Relaxed structures: Nb4Mo

In Nb4Mo, a fraction x of the Mo atoms was replaced by W. Every composition used one cell of 10 atoms with 2 of these sites, and the atoms and the lattice relaxed.

Nb4Mo (P-1), relaxed in PBEsol:
{"group": "P-1", "cell": {"a": 3.22, "b": 5.384, "c": 5.386, "alpha": 84.85, "beta": 72.67, "gamma": 72.62}, "sites": [["Mo", "1a", 0, 0, 0], ["Nb", "2i", 0.2055, 0.1976, 0.3912], ["Nb", "2i", 0.4032, 0.3912, 0.8025]]}

Nb4Mo (P-1), relaxed in r2SCAN:
{"group": "P-1", "cell": {"a": 3.242, "b": 5.433, "c": 5.442, "alpha": 84.82, "beta": 72.67, "gamma": 72.73}, "sites": [["Mo", "1a", 0, 0, 0], ["Nb", "2i", 0.2067, 0.1976, 0.3892], ["Nb", "2i", 0.4041, 0.3893, 0.8024]]}

Nb8MoW (P-1), relaxed in r2SCAN:
{"group": "P-1", "cell": {"a": 5.432, "b": 5.441, "c": 6.495, "alpha": 72.7, "beta": 72.67, "gamma": 85.03}, "sites": [["Mo", "1b", 0, 0, 0.5], ["Nb", "2i", 0.1969, 0.6079, 0.7985], ["Nb", "2i", 0.1979, 0.6102, 0.2985], ["Nb", "2i", 0.3898, 0.1976, 0.6025], ["Nb", "2i", 0.3923, 0.1973, 0.1031], ["W", "1a", 0, 0, 0]]}

Nb8MoW (P-1), relaxed in HSE06:
{"group": "P-1", "cell": {"a": 5.423, "b": 5.425, "c": 6.449, "alpha": 72.84, "beta": 72.86, "gamma": 85.05}, "sites": [["Mo", "1b", 0, 0, 0.5], ["Nb", "2i", 0.1971, 0.6094, 0.7979], ["Nb", "2i", 0.1982, 0.6127, 0.2981], ["Nb", "2i", 0.3874, 0.1978, 0.6026], ["Nb", "2i", 0.3907, 0.1974, 0.1038], ["W", "1a", 0, 0, 0]]}

Nb8MoW (P-1), relaxed in HSE12s:
{"group": "P-1", "cell": {"a": 5.422, "b": 5.422, "c": 6.45, "alpha": 72.89, "beta": 72.85, "gamma": 85.0}, "sites": [["Mo", "1b", 0, 0, 0.5], ["Nb", "2i", 0.1973, 0.3899, 0.1041], ["Nb", "2i", 0.1977, 0.3863, 0.6028], ["Nb", "2i", 0.3864, 0.8019, 0.7021], ["Nb", "2i", 0.3897, 0.803, 0.2023], ["W", "1a", 0, 0, 0]]}

Nb4W (P-1), relaxed in PBEsol:
{"group": "P-1", "cell": {"a": 3.229, "b": 5.386, "c": 5.39, "alpha": 84.93, "beta": 72.61, "gamma": 72.56}, "sites": [["Nb", "2i", 0.2043, 0.3945, 0.1971], ["Nb", "2i", 0.4012, 0.8029, 0.3945], ["W", "1a", 0, 0, 0]]}
